Relaxed crystal structures

Gd3CoAl3Ge2 (P-62m), relaxed in r2SCAN:
{"group": "P-62m", "cell": {"a": 6.958, "c": 4.207}, "sites": [["Gd", "3f", 0.4013, 0, 0], ["Co", "1a", 0, 0, 0], ["Al", "3g", 0.774, 0, 0.5], ["Ge", "2d", "1/3", "2/3", 0.5]]}

GdPdAl (P-62m), relaxed in PBE:
{"group": "P-62m", "cell": {"a": 7.141, "c": 4.17}, "sites": [["Gd", "3f", 0.4178, 0, 0], ["Pd", "1a", 0, 0, 0], ["Al", "3g", 0.7659, 0, 0.5], ["Pd", "2d", "1/3", "2/3", 0.5]]}

IrBeAl (P-62m), relaxed in PBE:
{"group": "P-62m", "cell": {"a": 6.781, "c": 2.896}, "sites": [["Al", "3f", 0.3762, 0, 0], ["Ir", "1a", 0, 0, 0], ["Be", "3g", 0.7231, 0, 0.5], ["Ir", "2d", "1/3", "2/3", 0.5]]}

Pd6Al2Si (P-62m), relaxed in r2SCAN:
{"group": "P-62m", "cell": {"a": 6.798, "c": 3.241}, "sites": [["Pd", "3f", 0.3928, 0, 0], ["Si", "1a", 0, 0, 0], ["Pd", "3g", 0.7403, 0, 0.5], ["Al", "2d", "1/3", "2/3", 0.5]]}

ScRhAl (P-62m), relaxed in r2SCAN:
{"group": "P-62m", "cell": {"a": 6.845, "c": 3.762}, "sites": [["Sc", "3f", 0.4106, 0, 0], ["Rh", "1a", 0, 0, 0], ["Al", "3g", 0.7507, 0, 0.5], ["Rh", "2d", "1/3", "2/3", 0.5]]}

HfIrAl (P-62m), relaxed in r2SCAN:
{"group": "P-62m", "cell": {"a": 7.077, "c": 3.533}, "sites": [["Hf", "3f", 0.4041, 0, 0], ["Ir", "1a", 0, 0, 0], ["Al", "3g", 0.7425, 0, 0.5], ["Ir", "2d", "1/3", "2/3", 0.5]]}

Hf3NiIr2Al3 (P-62m), relaxed in r2SCAN:
{"group": "P-62m", "cell": {"a": 7.264, "c": 3.235}, "sites": [["Hf", "3f", 0.3956, 0, 0], ["Ni", "1a", 0, 0, 0], ["Al", "3g", 0.7462, 0, 0.5], ["Ir", "2d", "1/3", "2/3", 0.5]]}

Hf3RhIr2Al3 (P-62m), relaxed in r2SCAN:
{"group": "P-62m", "cell": {"a": 7.197, "c": 3.392}, "sites": [["Hf", "3f", 0.4033, 0, 0], ["Rh", "1a", 0, 0, 0], ["Al", "3g", 0.7405, 0, 0.5], ["Ir", "2d", "1/3", "2/3", 0.5]]}

Zr3RhIr2Al3 (P-62m), relaxed in r2SCAN:
{"group": "P-62m", "cell": {"a": 7.11, "c": 3.549}, "sites": [["Zr", "3f", 0.4099, 0, 0], ["Rh", "1a", 0, 0, 0], ["Al", "3g", 0.7465, 0, 0.5], ["Ir", "2d", "1/3", "2/3", 0.5]]}

Sc3Ir2PdAl3 (P-62m), relaxed in r2SCAN:
{"group": "P-62m", "cell": {"a": 6.868, "c": 3.78}, "sites": [["Sc", "3f", 0.4147, 0, 0], ["Pd", "1a", 0, 0, 0], ["Al", "3g", 0.7471, 0, 0.5], ["Ir", "2d", "1/3", "2/3", 0.5]]}

Hf3Ir2PdAl3 (P-62m), relaxed in r2SCAN:
{"group": "P-62m", "cell": {"a": 7.263, "c": 3.356}, "sites": [["Hf", "3f", 0.4033, 0, 0], ["Pd", "1a", 0, 0, 0], ["Al", "3g", 0.7358, 0, 0.5], ["Ir", "2d", "1/3", "2/3", 0.5]]}

Hf3Ir2PdAl3 (P-62m), relaxed in PBE:
{"group": "P-62m", "cell": {"a": 7.399, "c": 3.273}, "sites": [["Hf", "3f", 0.3973, 0, 0], ["Pd", "1a", 0, 0, 0], ["Al", "3g", 0.7309, 0, 0.5], ["Ir", "2d", "1/3", "2/3", 0.5]]}
